Relaxed structures from a DFT study of atomic S adsorbed on bare Ir(111)

They can include metastable forms and reference structures, such as a clean host or a free molecule. Learned potentials proposed many of the starting structures, and made any amorphous part.

A slab (Ir64S), relaxed in rev-vdW-DF2 with the first 32 atoms held:
65
Lattice="10.9141 0 0 -5.4571 9.4519 0 0 0 24.156" pbc="T T F"
Ir 0 1.575 5.033
Ir 2.729 1.575 5.033
Ir 5.457 1.575 5.033
Ir 8.186 1.575 5.033
Ir -1.364 3.938 5.033
Ir 1.364 3.938 5.033
Ir 4.092 3.938 5.033
Ir 6.821 3.938 5.033
Ir -2.729 6.302 5.033
Ir 0 6.302 5.033
Ir 2.729 6.302 5.033
Ir 5.457 6.302 5.033
Ir -4.092 8.664 5.033
Ir -1.364 8.664 5.033
Ir 1.364 8.664 5.033
Ir 4.092 8.664 5.033
Ir 1.364 0.788 7.26
Ir 4.092 0.788 7.26
Ir 6.821 0.788 7.26
Ir 9.55 0.788 7.26
Ir 0 3.15 7.26
Ir 2.729 3.15 7.26
Ir 5.457 3.15 7.26
Ir 8.186 3.15 7.26
Ir -1.364 5.514 7.26
Ir 1.364 5.514 7.26
Ir 4.092 5.514 7.26
Ir 6.821 5.514 7.26
Ir -2.729 7.877 7.26
Ir 0 7.877 7.26
Ir 2.729 7.877 7.26
Ir 5.457 7.877 7.26
Ir 5.462 4.724 9.449
Ir -1.358 2.36 9.451
Ir 1.369 2.36 9.452
Ir 4.1 2.359 9.451
Ir 6.824 2.357 9.452
Ir -2.722 4.727 9.452
Ir 0.005 4.733 9.455
Ir 2.732 4.726 9.453
Ir -4.085 7.085 9.451
Ir -1.353 7.091 9.464
Ir 1.363 7.09 9.464
Ir 4.094 7.086 9.453
Ir -2.717 9.445 9.454
Ir 0.004 9.441 9.464
Ir 2.725 9.445 9.455
Ir -5.452 9.45 9.452
Ir 0.001 1.575 11.639
Ir 2.728 1.577 11.634
Ir 5.459 1.622 11.642
Ir 8.192 1.572 11.633
Ir -1.359 3.935 11.633
Ir 1.366 3.93 11.634
Ir 4.094 3.935 11.638
Ir 6.832 3.932 11.64
Ir -2.769 6.277 11.642
Ir 2.776 6.274 11.644
Ir 5.462 6.302 11.638
Ir -4.094 8.664 11.634
Ir 4.101 8.667 11.634
Ir 0.007 6.256 11.713
Ir -1.405 8.688 11.722
Ir 1.407 8.68 11.713
S 0.004 7.875 13.356

A slab (Ir64S), relaxed in vdW-DF2 with the first 32 atoms held:
65
Lattice="11.2731 0 0 -5.6365 9.7628 0 0 0 24.9504" pbc="T T F"
Ir 0 1.627 5.198
Ir 2.818 1.627 5.198
Ir 5.637 1.627 5.198
Ir 8.455 1.627 5.198
Ir -1.409 4.068 5.198
Ir 1.409 4.068 5.198
Ir 4.227 4.068 5.198
Ir 7.045 4.068 5.198
Ir -2.818 6.509 5.198
Ir 0 6.509 5.198
Ir 2.818 6.509 5.198
Ir 5.637 6.509 5.198
Ir -4.227 8.949 5.198
Ir -1.409 8.949 5.198
Ir 1.409 8.949 5.198
Ir 4.227 8.949 5.198
Ir 1.409 0.814 7.499
Ir 4.227 0.814 7.499
Ir 7.045 0.814 7.499
Ir 9.864 0.814 7.499
Ir 0 3.254 7.499
Ir 2.818 3.254 7.499
Ir 5.637 3.254 7.499
Ir 8.455 3.254 7.499
Ir -1.409 5.695 7.499
Ir 1.409 5.695 7.499
Ir 4.227 5.695 7.499
Ir 7.045 5.695 7.499
Ir -2.818 8.136 7.499
Ir 0 8.136 7.499
Ir 2.818 8.136 7.499
Ir 5.637 8.136 7.499
Ir 0.003 0 9.758
Ir -1.404 2.438 9.755
Ir 1.411 2.439 9.758
Ir 4.234 2.436 9.756
Ir 7.046 2.434 9.757
Ir -2.812 4.885 9.757
Ir 0.003 4.896 9.766
Ir 2.818 4.883 9.758
Ir 5.639 4.88 9.753
Ir -4.22 7.319 9.756
Ir -1.397 7.327 9.771
Ir 1.405 7.325 9.771
Ir 4.226 7.321 9.758
Ir 0.002 9.75 9.771
Ir -2.805 9.755 9.764
Ir 2.807 9.754 9.766
Ir 0 1.627 12.018
Ir 2.819 1.628 12.015
Ir 8.458 1.623 12.014
Ir 5.637 1.69 12.021
Ir -1.403 4.068 12.014
Ir 1.409 4.062 12.015
Ir 4.226 4.063 12.017
Ir 7.061 4.059 12.019
Ir -2.873 6.477 12.02
Ir 2.879 6.474 12.023
Ir 5.64 6.512 12.017
Ir -4.228 8.949 12.015
Ir 4.232 8.953 12.015
Ir 0.01 6.446 12.119
Ir -1.47 8.984 12.13
Ir 1.469 8.972 12.119
S 0 8.136 13.766

A slab (Ir64S), relaxed in RPBE with the first 32 atoms held:
65
Lattice="10.9911 0 0 -5.4956 9.5186 0 0 0 24.3264" pbc="T T F"
Ir 0 1.586 5.068
Ir 2.748 1.586 5.068
Ir 5.496 1.586 5.068
Ir 8.244 1.586 5.068
Ir -1.373 3.966 5.068
Ir 1.373 3.966 5.068
Ir 4.121 3.966 5.068
Ir 6.869 3.966 5.068
Ir -2.748 6.346 5.068
Ir 0 6.346 5.068
Ir 2.748 6.346 5.068
Ir 5.496 6.346 5.068
Ir -4.121 8.725 5.068
Ir -1.373 8.725 5.068
Ir 1.373 8.725 5.068
Ir 4.121 8.725 5.068
Ir 1.373 0.794 7.311
Ir 4.121 0.794 7.311
Ir 6.869 0.794 7.311
Ir 9.617 0.794 7.311
Ir 0 3.173 7.311
Ir 2.748 3.173 7.311
Ir 5.496 3.173 7.311
Ir 8.244 3.173 7.311
Ir -1.373 5.553 7.311
Ir 1.373 5.553 7.311
Ir 4.121 5.553 7.311
Ir 6.869 5.553 7.311
Ir -2.748 7.932 7.311
Ir 0 7.932 7.311
Ir 2.748 7.932 7.311
Ir 5.496 7.932 7.311
Ir -1.367 2.376 9.515
Ir 1.378 2.377 9.516
Ir 4.13 2.375 9.516
Ir 6.872 2.373 9.516
Ir -2.74 4.761 9.516
Ir 0.005 4.767 9.52
Ir 2.752 4.76 9.517
Ir 5.501 4.757 9.513
Ir -4.113 7.135 9.516
Ir -1.361 7.141 9.528
Ir 1.373 7.14 9.528
Ir 4.123 7.136 9.517
Ir -5.49 9.517 9.516
Ir -2.735 9.511 9.519
Ir 0.005 9.507 9.528
Ir 2.743 9.511 9.52
Ir 0.001 1.586 11.718
Ir 2.748 1.587 11.713
Ir 5.498 1.637 11.721
Ir 8.25 1.583 11.712
Ir -1.367 3.963 11.712
Ir 1.376 3.958 11.714
Ir 4.123 3.962 11.717
Ir 6.881 3.96 11.718
Ir -2.791 6.319 11.72
Ir 2.799 6.317 11.722
Ir 5.5 6.346 11.717
Ir -4.122 8.725 11.713
Ir 4.13 8.728 11.714
Ir 0.008 6.3 11.799
Ir -1.414 8.749 11.808
Ir 1.417 8.741 11.799
S 0.004 7.93 13.441
